Relaxed surfaces of NdCaNaF6 (P3)

Miller indices refer to the conventional cell with roughly a = 6.0 Å, c = 3.6 Å. A slab's termination, or an adsorbate's site, needn't be the most stable one. Unless it was free, the lattice is the bulk crystal's, which may come from another functional.

A (01-11) slab (4 Ca, 24 F, 4 Na and 4 Nd atoms), relaxed in r2SCAN with the first 14 atoms held:
36
Lattice="6.0221 0 0 -3.011 6.3794 0 0 0 27.228" pbc="T T F"
F 2.346 0.017 11.703
Nd 3.011 6.201 11.889
Na 0 4.182 12.041
Ca 3.011 2.269 12.345
F 0.671 2.043 12.561
F 2.069 4.408 13.104
F 4.448 0.766 13.461
F -1.405 3.467 13.767
F -2.109 6.195 14.131
F 2.346 2.133 14.707
Nd 0 1.937 14.892
Na 0 6.298 15.045
Ca 3.011 4.385 15.348
F 0.671 4.159 15.565
F 1.657 5.437 7.856
F 3.673 1.951 8.089
F -0.722 4.238 8.713
Nd 3.03 4.033 8.926
Na -0.176 2.001 8.968
Ca 3.081 0.058 9.327
F -2.285 6.295 9.496
F 1.905 2.325 10.008
F 1.462 5.012 10.493
F 4.576 1.329 10.717
F 3.899 4.06 11.117
F 5.075 0.12 16.036
F 4.454 2.876 16.467
F -1.459 5.549 16.649
F 0.965 1.883 17.119
F 2.274 4.191 17.774
Nd -0.083 4.146 17.939
Na 3.133 2.04 18.144
Ca 5.964 0.085 18.216
F 0.737 6.281 18.473
F -0.719 2.232 19.063
F -1.626 5.164 19.301

A (10-11) slab (8 Ca, 48 F, 8 Na and 8 Nd atoms), relaxed in r2SCAN with the first 26 atoms held:
72
Lattice="7.0543 0 0 1.9135 10.8919 0 0 0 27.5341" pbc="T T F"
F 6.502 3.812 11.929
F 3.932 9.257 11.929
Ca 0.767 0.362 12.068
Ca 5.251 5.808 12.068
Nd 1.752 4.157 12.614
Nd 6.236 9.602 12.614
F 3.103 0.73 12.735
F 7.587 6.176 12.735
F 5.848 0.428 13.362
F 3.278 5.874 13.362
F 0.928 2.214 13.675
F 5.412 7.66 13.675
Na 5.695 2.688 13.767
Na 3.125 8.134 13.767
F 3.475 3.23 14.032
F 7.959 8.676 14.032
F 5.648 4.954 14.338
F 3.078 10.4 14.338
F 1.361 4.715 14.932
F 5.845 10.161 14.932
Ca 2.68 1.265 15.072
Ca 7.164 6.711 15.072
Nd 3.666 5.06 15.617
Nd 8.149 10.506 15.617
F 5.017 1.633 15.739
F 2.446 7.079 15.739
Na 2.116 1.251 8.137
F 6.856 1.362 8.128
F 5.822 9.648 8.124
F 4.008 6.794 8.161
F 1.737 3.448 8.298
F 4.536 2.881 8.978
F 1.961 8.527 8.98
Ca 3.418 4.902 9.206
Ca 7.841 10.419 9.186
Nd 4.268 8.62 9.519
Nd 6.84 3.235 9.571
F 3.218 10.721 9.703
F 5.655 5.201 9.781
F 1.366 4.994 10.371
F 5.899 10.51 10.469
F 6.116 1.327 10.74
Na 8.256 7.244 10.709
F 3.486 6.734 10.776
Na 3.864 1.83 10.915
F 6.045 7.807 10.948
F 1.577 2.34 10.971
F 3.752 4.043 11.406
F 8.242 9.524 11.382
F 5.223 6.77 16.329
F 0.723 1.302 16.365
Na 4.93 8.978 16.554
F 2.876 3.115 16.776
Na 7.652 3.571 16.805
F 7.29 8.592 16.813
F 5.431 4.167 16.994
F 2.793 9.544 17
F 3.03 0.261 17.207
F 7.595 5.829 17.317
F 3.363 5.81 17.95
F 5.799 0.237 17.954
Ca 2.038 7.635 18.073
Ca 4.66 2.285 18.171
Nd 1.172 0.478 18.569
Nd 5.643 6.013 18.564
F 7.071 2.417 18.719
F 4.705 8.154 18.707
Na 6.727 9.504 19.178
F 7.308 7.335 19.497
F 2.114 9.54 19.546
F 3.095 1.23 19.574
F 4.987 4.144 19.596

A (10-10) slab (6 Ca, 36 F, 6 Na and 6 Nd atoms), relaxed in r2SCAN with the first 24 atoms held:
54
Lattice="7.0543 0 0 3.2274 6.2728 0 0 0 31.1658" pbc="T T F"
F 2.242 0.299 12.975
F 7.382 3.435 12.975
Na 7.009 0.074 13.402
Na 5.096 3.211 13.402
F 2.875 2.801 13.845
F 8.016 5.937 13.845
F 7.816 1.511 15.008
F 5.903 4.648 15.008
Nd 3.066 0.756 15.141
Nd 8.207 3.892 15.141
F 5.049 2.011 15.408
F 3.135 5.148 15.408
F 2.678 2.681 16.57
F 7.819 5.817 16.57
Ca 6.565 0.803 16.879
Ca 4.651 3.939 16.879
F 1.847 0.058 17.039
F 6.987 3.194 17.039
F 4.812 1.867 18.191
F 2.899 5.003 18.191
Na 2.525 1.642 18.618
Na 7.666 4.779 18.618
F 7.359 1.232 19.06
F 5.446 4.369 19.06
F 9.241 4.506 7.98
Na 1.802 2.327 8.439
Na 7.129 5.148 8.432
F 6.959 1.181 8.46
F 5.232 3.99 8.462
F 2.324 0.269 9.479
Nd 3.543 5.338 9.665
F 5.082 0.007 9.876
F 3.321 2.894 9.894
Nd 5.618 2.297 10.039
F 7.605 3.519 10.137
F 7.267 1.029 11.224
F 5.23 4.322 11.249
F 2.465 4.745 11.71
Ca 2.065 2.379 11.793
Ca 7.217 5.476 11.784
F 4.409 1.597 11.903
F 3.341 3.086 20.187
F 8.496 6.212 20.189
Nd 5.673 2.347 20.393
F 2.491 0.419 20.493
Nd 3.694 5.442 20.517
F 7.63 3.584 20.615
F 7.211 1.164 21.75
F 5.309 4.26 21.757
Ca 2.205 2.223 22.046
Ca 7.184 5.615 22.036
F 4.434 1.599 22.146
F 9.345 4.595 22.295
F 2.452 0.397 23.231

A (2-1-11) slab (5 Ca, 30 F, 5 Na and 5 Nd atoms), relaxed in r2SCAN with the first 18 atoms held:
45
Lattice="7.0543 0 0 -0.657 7.0237 0 0 0 27.8048" pbc="T T F"
Nd 1.752 4.505 11.928
F 0.218 2.623 11.976
F 5.106 0.839 12.418
F 4.048 5.101 12.39
F 2.931 2.583 12.632
F 1.935 6.828 12.569
F -0.271 5.103 12.99
Ca 5.251 3.183 13.058
Na 1.211 1.33 13.599
F 2.132 4.724 14.305
Nd 3.666 6.606 14.257
F 6.618 0.178 14.719
F -0.035 2.94 14.747
F 4.505 1.905 14.897
F 4.844 4.684 14.961
F 2.299 0.18 15.319
Ca 0.11 5.284 15.387
Na 3.125 3.431 15.928
F 5.582 3.313 8.018
Na 3.85 4.266 9.023
F 5.323 0.64 9.613
Nd 6.795 2.421 9.652
F 2.138 2.988 9.903
F 2.717 5.768 10.218
F 1.063 0.597 10.256
F 0.009 4.646 10.313
Ca 3.33 1.024 10.719
F 4.813 3.013 10.75
Na 5.733 6.27 11.089
Nd 6.23 1.648 16.577
F 4.035 6.853 16.699
F 1.833 4.977 17.009
F -0.261 6.748 17.162
F 1.431 2.243 17.335
Ca 2.639 0.279 17.6
F 4.096 2.249 17.574
F 6.379 3.835 17.714
F 6.197 1.332 19.001
Nd 1.429 3.952 19.033
Na 5.805 6.122 19.072
F 3.668 4.846 19.239
F 1.149 6.19 19.38
Ca 4.857 3.004 19.538
F 2.762 2.383 20.027
F 6.601 4.107 20.361
